Relaxed surfaces of BaRhPdPbIn (P4/nmm)

Miller indices refer to the conventional cell with roughly a = 4.8 Å, c = 10.9 Å. A slab's termination, or an adsorbate's site, needn't be the most stable one. Unless it was free, the lattice is the bulk crystal's, which may come from another functional.

A (001) slab (2 Ba, 2 In, 2 Pb, 2 Pd and 2 Rh atoms), relaxed in r2SCAN with the first 3 atoms held:
10
Lattice="4.7641 0 0 0 4.7641 0 0 0 25.3451" pbc="T T F"
In 1.191 1.191 11.66
Ba 3.573 3.573 12.967
Pd 1.191 1.191 14.397
Ba 1.191 1.191 8.099
In 3.573 3.573 9.16
Rh 3.573 1.191 10.379
Rh 1.191 3.573 10.379
Pb 3.573 1.191 15.943
Pb 1.191 3.573 15.943
Pd 3.573 3.573 17.257

A (001) slab (4 Ba, 4 In, 4 Pb, 4 Pd and 4 Rh atoms), relaxed in r2SCAN with the first 8 atoms held:
20
Lattice="4.7641 0 0 0 9.5282 0 0 0 26.7753" pbc="T T F"
Rh 1.191 1.191 11.864
Rh 3.573 3.573 11.864
Rh 1.191 5.955 11.864
Rh 3.573 8.337 11.864
In 1.191 3.573 13.09
In 1.191 8.337 13.09
Ba 3.573 1.191 14.397
Ba 3.573 5.955 14.397
Pd 3.573 1.191 8.161
Ba 1.191 3.387 9.332
Ba 1.191 8.523 9.332
In 3.573 5.955 10.646
In 3.573 1.191 10.733
Pd 1.191 3.356 15.839
Pd 1.191 8.555 15.839
Pb 1.191 5.955 17.028
Pb 3.573 3.341 17.387
Pb 3.573 8.57 17.387
Pb 1.191 1.191 17.95
Pd 3.573 5.955 18.221

A (100) slab (6 Ba, 6 In, 6 Pb, 6 Pd and 6 Rh atoms), relaxed in r2SCAN:
30
Lattice="4.7641 0 0 0 10.9753 0 0 0 27.7102" pbc="T T F"
Pb 1.191 5.55 7.629
Pd 3.573 6.949 7.85
In 3.573 9.632 7.841
Ba 3.573 2.367 8.013
Rh 1.191 10.66 8.48
Pd 1.191 4.02 10.081
Rh 3.573 0.009 10.225
Pb 3.573 5.451 10.153
Ba 1.191 8.351 10.277
In 1.191 1.337 10.473
Pb 1.191 5.409 12.632
Pd 3.573 6.95 12.581
In 3.573 9.728 12.589
Rh 1.191 0.006 12.765
Ba 3.573 2.559 12.756
Rh 3.573 10.969 14.945
Ba 1.191 8.416 14.954
In 1.191 1.248 15.121
Pd 1.191 4.025 15.13
Pb 3.573 5.566 15.079
In 3.573 9.638 17.237
Ba 3.573 2.624 17.433
Rh 1.191 10.967 17.485
Pb 1.191 5.524 17.557
Pd 3.573 6.955 17.629
Rh 3.573 0.316 19.23
Ba 1.191 8.609 19.697
In 1.191 1.344 19.869
Pd 1.191 4.026 19.861
Pb 3.573 5.425 20.081

A (101) slab (6 Ba, 6 In, 6 Pb, 6 Pd and 6 Rh atoms), relaxed in r2SCAN:
30
Lattice="4.7641 0 0 0 11.9647 0 0 0 28.7429" pbc="T T F"
Ba 3.573 6.648 8.222
Pb 3.573 2.891 8.712
Pd 1.191 4.264 9.431
In 3.573 10.115 9.396
Rh 1.191 8.808 9.488
Pd 3.573 0.631 10.404
In 1.191 6.581 10.809
Pb 1.191 1.883 10.91
Rh 3.573 7.893 11.053
Ba 1.191 10.157 12.138
Ba 3.573 4.437 12.307
Pb 3.573 0.749 13.227
Rh 1.191 6.739 13.434
In 3.573 7.962 13.736
Pd 1.191 2.129 13.776
In 1.191 4.586 15.007
Pd 3.573 10.419 14.967
Rh 3.573 5.809 15.309
Pb 1.191 11.799 15.516
Ba 1.191 8.11 16.436
Ba 3.573 2.391 16.605
Rh 1.191 4.654 17.69
Pb 3.573 10.665 17.833
In 3.573 5.967 17.934
Pd 1.191 11.917 18.338
In 1.191 2.433 19.347
Rh 3.573 3.739 19.255
Pd 3.573 8.283 19.312
Pb 1.191 9.657 20.031
Ba 1.191 5.899 20.52

A (102) slab (6 Ba, 6 In, 6 Pb, 6 Pd and 6 Rh atoms), relaxed in r2SCAN:
30
Lattice="4.7641 0 0 0 14.5342 0 0 0 26.4017" pbc="T T F"
In 1.191 6.952 7.882
Pb 3.573 0.437 8.536
Ba 3.573 4.096 8.779
Rh 3.573 6.933 8.879
Pd 1.191 1.592 9.574
Pd 3.573 12.464 9.715
Ba 1.191 9.52 10.329
Rh 1.191 6.021 10.458
Pb 1.191 13.473 10.455
In 1.191 3.547 11.436
In 3.573 6.85 11.469
Pb 3.573 11.619 12.315
Ba 3.573 0.967 12.419
Rh 3.573 4.328 12.38
Pd 3.573 8.93 13.184
Pd 1.191 12.81 13.217
Rh 1.191 2.878 14.022
Ba 1.191 6.239 13.983
Pb 1.191 10.121 14.087
In 1.191 0.356 14.933
In 3.573 3.66 14.965
Rh 3.573 1.186 15.944
Pb 3.573 8.267 15.947
Ba 3.573 12.22 16.073
Pd 1.191 9.276 16.686
Pd 3.573 5.614 16.828
Rh 1.191 0.273 17.522
Ba 1.191 3.11 17.623
Pb 1.191 6.77 17.866
In 3.573 0.254 18.52

A (112) slab (8 Ba, 8 In, 8 Pb, 8 Pd and 8 Rh atoms), relaxed in r2SCAN with the first 20 atoms held:
40
Lattice="6.7374 0 0 0 12.8783 0 0 0 26.0006" pbc="T T F"
In 3.369 9.517 10.771
Pd 3.369 3.332 10.927
Ba 0 10.631 11.455
Pb 1.684 1.152 11.565
Pb 5.053 1.152 11.565
Rh 1.684 7.591 11.565
Rh 5.053 7.591 11.565
Ba 0 4.551 11.675
Pd 3.369 11.85 12.203
In 3.369 5.665 12.359
In 0 7.755 13.642
Pd 0 1.57 13.798
Ba 3.369 8.869 14.326
Rh 1.684 5.829 14.436
Rh 5.053 5.829 14.436
Pb 1.684 12.268 14.436
Pb 5.053 12.268 14.436
Ba 3.369 2.788 14.546
Pd 0 10.088 15.074
In 0 3.902 15.23
In 0 10.86 8.034
Pb 1.686 2.746 8.619
Pb 5.051 2.746 8.619
Pd 0 4.939 8.573
Ba 3.369 12.253 8.564
Ba 3.369 6.258 8.687
Rh 1.942 9.161 8.667
Rh 4.796 9.161 8.667
Pd 0 0.531 9.274
In 0 7.503 9.438
In 3.369 5.917 16.563
Pd 3.369 0.011 16.727
Rh 1.427 4.259 17.333
Rh 5.311 4.259 17.333
Ba 0 7.162 17.314
Ba 0 1.167 17.436
Pd 3.369 8.481 17.427
Pb 1.682 10.674 17.381
Pb 5.055 10.674 17.381
In 3.369 2.56 17.966

A (113) slab (10 Ba, 10 In, 10 Pb, 10 Pd and 10 Rh atoms), relaxed in r2SCAN with the first 18 atoms held:
50
Lattice="6.7374 0 0 3.3687 14.9195 0 0 0 27.6355" pbc="T T F"
Pd 6.737 12.091 11.888
Pb 5.053 9.829 12.094
Pb 8.422 9.829 12.094
Pd 6.737 7.567 12.301
In 3.369 3.271 12.925
Ba 3.369 13.143 12.856
Rh 1.684 1.228 13.333
Rh 5.053 1.228 13.333
In 6.737 14.105 13.742
Ba 6.737 4.233 13.81
Pd 3.369 9.809 14.366
Pb 5.053 7.547 14.572
Pb 8.422 7.547 14.572
Pd 3.369 5.285 14.779
Ba 6.737 10.861 15.334
In 6.737 0.989 15.403
Rh 5.053 13.866 15.812
Rh 8.422 13.866 15.812
Ba 6.737 2.815 7.998
In 3.369 7.316 8.103
Rh 1.354 5.574 8.468
Rh 5.384 5.574 8.468
In 3.369 3.922 8.804
Ba 6.737 8.624 8.882
Pb 5.053 11.938 9.497
Pb 8.421 11.938 9.497
Pd 3.369 9.627 9.742
Pd 3.369 14.142 9.719
Ba 3.369 0.393 10.39
In 6.737 5.475 10.694
Rh 1.701 3.382 10.811
Rh 5.036 3.382 10.811
In 6.737 1.396 11.268
Ba 3.369 6.499 11.455
In 3.369 11.817 15.983
Ba 3.369 1.962 16.318
Pd 6.737 7.758 16.933
Pb 1.617 5.362 17.091
Pb 5.12 5.362 17.091
Pd 6.737 3.02 17.257
Ba 3.369 8.661 17.864
In 6.737 13.525 17.898
Rh 4.746 11.793 18.174
Rh 8.729 11.793 18.174
In 6.737 10.061 18.631
Ba 3.369 14.545 18.895
Pd 3.369 4.973 19.111
Pd 3.369 0.867 19.334
Pb 1.606 2.97 19.656
Pb 5.131 2.97 19.656

A (103) slab (8 Ba, 8 In, 8 Pb, 8 Pd and 8 Rh atoms), relaxed in r2SCAN:
40
Lattice="4.7641 0 0 0 18.0202 0 0 0 25.9556" pbc="T T F"
Pb 3.573 6.367 7.804
Pd 3.573 3.621 8.276
In 1.191 12.641 8.416
Ba 1.191 0.648 8.51
Rh 1.191 15.194 8.54
Ba 3.573 9.902 8.835
In 3.573 15.982 8.944
Pd 1.191 7.221 9.088
Pb 1.191 4.446 9.245
Rh 3.573 13.288 9.39
Pb 3.573 2.445 10.737
Rh 1.191 11.374 10.764
Pd 3.573 17.685 11.062
In 1.191 8.776 11.296
Ba 1.191 14.826 11.468
Ba 3.573 6.098 11.699
In 3.573 12.157 11.787
Pd 1.191 3.363 11.903
Rh 3.573 9.525 12.244
Pb 1.191 0.539 12.263
Rh 1.191 7.622 13.712
Pb 3.573 16.608 13.693
Pd 3.573 13.785 14.053
In 1.191 4.991 14.168
Ba 1.191 11.05 14.256
Ba 3.573 2.322 14.487
In 3.573 8.372 14.66
Pd 1.191 17.482 14.894
Rh 3.573 5.773 15.192
Pb 1.191 14.703 15.219
Rh 1.191 3.86 16.566
Pb 3.573 12.701 16.711
Pd 3.573 9.926 16.868
In 1.191 1.166 17.011
Ba 1.191 7.246 17.12
Rh 3.573 1.954 17.415
Ba 3.573 16.5 17.446
In 3.573 4.507 17.54
Pd 1.191 13.527 17.68
Pb 1.191 10.781 18.151

A (111) slab (16 Ba, 16 In, 16 Pb, 16 Pd and 16 Rh atoms), relaxed in r2SCAN:
80
Lattice="6.7374 0 0 0 22.9613 0 0 0 28.6817" pbc="T T F"
Rh 1.348 21.675 8.469
Rh 5.39 21.675 8.469
Ba 0 19.008 8.661
Pd 0 6.429 8.759
Pd 3.369 17.639 8.77
Ba 3.369 7.658 8.902
In 3.369 20.243 9.239
Pb 1.725 4.352 9.317
Pb 5.013 4.352 9.317
In 0 8.981 9.316
Pb 1.64 15.63 9.364
Pb 5.097 15.63 9.364
Ba 3.369 0.931 9.85
In 3.369 11.222 10.007
In 0 0.075 10.204
Ba 0 12.438 10.348
Pd 0 2.645 10.621
Pd 3.369 13.815 10.576
Rh 1.583 21.049 11.14
Rh 5.154 21.049 11.14
Rh 1.709 9.58 11.239
Rh 5.029 9.58 11.239
Pd 3.369 5.319 11.492
Pd 0 16.724 11.479
Ba 0 6.601 12.036
Ba 3.369 18.065 11.972
In 0 19.318 12.367
In 3.369 7.884 12.462
Pb 1.728 3.287 12.639
Pb 5.009 3.287 12.639
Pb 1.695 14.769 12.637
Pb 5.043 14.769 12.637
In 3.369 21.763 12.975
In 0 10.246 13.192
Ba 3.369 11.485 13.58
Ba 0 22.934 13.588
Pd 3.369 1.414 13.947
Pd 0 12.902 13.927
Rh 1.745 20.031 14.279
Rh 4.992 20.031 14.279
Rh 1.624 8.48 14.403
Rh 5.114 8.48 14.403
Pd 0 4.136 14.735
Pd 3.369 15.609 14.755
Ba 3.369 5.577 15.093
Ba 0 17.026 15.102
In 3.369 18.266 15.49
In 0 6.749 15.706
Pb 1.641 2.263 16.043
Pb 5.097 2.263 16.043
Pb 1.674 13.742 16.045
Pb 5.063 13.742 16.045
In 0 20.627 16.219
In 3.369 9.194 16.315
Ba 3.369 21.911 16.645
Ba 0 10.446 16.71
Pd 0 0.231 17.19
Pd 3.369 11.787 17.203
Rh 1.66 18.931 17.443
Rh 5.077 18.931 17.443
Rh 1.786 7.462 17.542
Rh 4.952 7.462 17.542
Pd 3.369 2.904 18.061
Pd 0 14.696 18.106
Ba 3.369 16.073 18.333
In 3.369 5.475 18.478
In 0 17.289 18.675
Ba 0 4.619 18.832
Pb 1.729 12.881 19.317
Pb 5.009 12.881 19.317
Pb 1.644 1.198 19.365
Pb 5.094 1.198 19.365
In 0 8.268 19.443
In 3.369 19.53 19.366
Ba 0 20.853 19.779
Pd 0 10.872 19.912
Pd 3.369 22.082 19.923
Ba 3.369 9.503 20.021
Rh 2.021 6.836 20.213
Rh 4.716 6.836 20.213

A (104) slab (10 Ba, 10 In, 10 Pb, 10 Pd and 10 Rh atoms), relaxed in r2SCAN with the first 18 atoms held:
50
Lattice="4.7641 0 0 0 21.9909 0 0 0 27.8201" pbc="T T F"
In 1.191 3.833 11.724
Pd 1.191 20.33 11.73
Ba 3.573 1.117 11.781
Ba 1.191 9.838 12.605
In 3.573 7.122 12.661
Pd 3.573 12.616 12.655
Rh 3.573 4.446 12.787
Pb 3.573 15.441 12.787
Rh 1.191 2.381 13.976
Pb 1.191 13.377 13.976
Pd 1.191 16.202 14.108
In 1.191 21.696 14.102
Ba 3.573 18.98 14.158
In 3.573 2.993 15.039
Ba 1.191 5.71 14.983
Pd 3.573 8.488 15.033
Rh 3.573 0.317 15.165
Pb 3.573 11.313 15.165
Pb 3.573 2.021 7.967
Pd 3.573 21.325 8.177
Pd 1.191 2.624 9.319
In 1.191 8.042 9.35
Pb 1.191 21.818 9.323
Ba 3.573 5.318 9.457
Rh 1.191 10.566 9.746
Ba 1.191 13.993 10.242
In 3.573 11.272 10.289
Pb 3.573 19.514 10.252
Rh 3.573 8.541 10.412
Pd 3.573 16.726 10.415
Rh 1.191 6.485 11.528
Pb 1.191 17.538 11.54
Pb 1.191 9.231 16.315
Rh 1.191 20.285 16.4
Pd 1.191 12.029 16.49
Ba 3.573 14.904 16.452
In 1.191 17.604 16.477
Ba 1.191 1.646 17.331
Pd 3.573 4.313 17.391
In 3.573 20.921 17.431
Pb 3.573 7.08 17.589
Rh 3.573 18.26 17.637
Pd 1.191 7.811 18.637
Rh 1.191 16.188 18.735
Pb 1.191 5.023 18.801
Ba 3.573 10.687 18.833
In 1.191 13.439 18.82
Rh 3.573 14.182 19.278
Ba 1.191 19.326 19.554
In 3.573 16.678 19.814

A (201) slab (10 Ba, 10 In, 10 Pb, 10 Pd and 10 Rh atoms), relaxed in r2SCAN:
50
Lattice="4.7641 0 0 0 22.4617 0 0 0 27.4392" pbc="T T F"
Pb 3.573 5.305 7.79
Pd 1.191 6.666 8.328
In 1.191 9.313 8.781
Ba 3.573 19.499 8.759
In 3.573 0.635 9.257
Rh 3.573 10.15 9.581
Rh 1.191 21.859 9.557
Ba 1.191 12.904 9.673
Pd 3.573 3.268 9.81
Pb 3.573 15.924 9.985
Pb 1.191 4.582 10.118
Pd 1.191 17.354 10.417
Ba 3.573 7.506 10.892
In 1.191 19.929 11.271
Rh 3.573 21.264 11.35
Rh 1.191 10.068 11.438
In 3.573 11.385 11.834
Ba 1.191 1.251 11.935
Pd 3.573 14.062 12.167
Pb 3.573 4.081 12.518
Pb 1.191 15.434 12.472
Pd 1.191 5.592 12.822
Ba 3.573 18.161 13.138
In 1.191 8.287 13.466
Rh 3.573 9.49 13.66
Rh 1.191 20.666 13.779
In 3.573 21.868 13.974
Ba 1.191 11.995 14.301
Pd 3.573 2.102 14.618
Pb 1.191 3.614 14.921
Pb 3.573 14.722 14.967
Pd 1.191 16.094 15.272
Ba 3.573 6.443 15.504
In 1.191 18.771 15.605
Rh 3.573 20.088 16.001
Rh 1.191 8.892 16.09
In 3.573 10.227 16.168
Ba 1.191 0.189 16.547
Pd 3.573 12.802 17.022
Pb 3.573 3.112 17.321
Pb 1.191 14.232 17.454
Pd 1.191 4.426 17.63
Ba 3.573 17.252 17.766
Rh 3.573 8.296 17.882
Rh 1.191 20.006 17.858
In 1.191 7.059 18.182
Ba 1.191 10.657 18.68
In 3.573 20.843 18.658
Pd 3.573 1.028 19.111
Pb 1.191 2.389 19.649
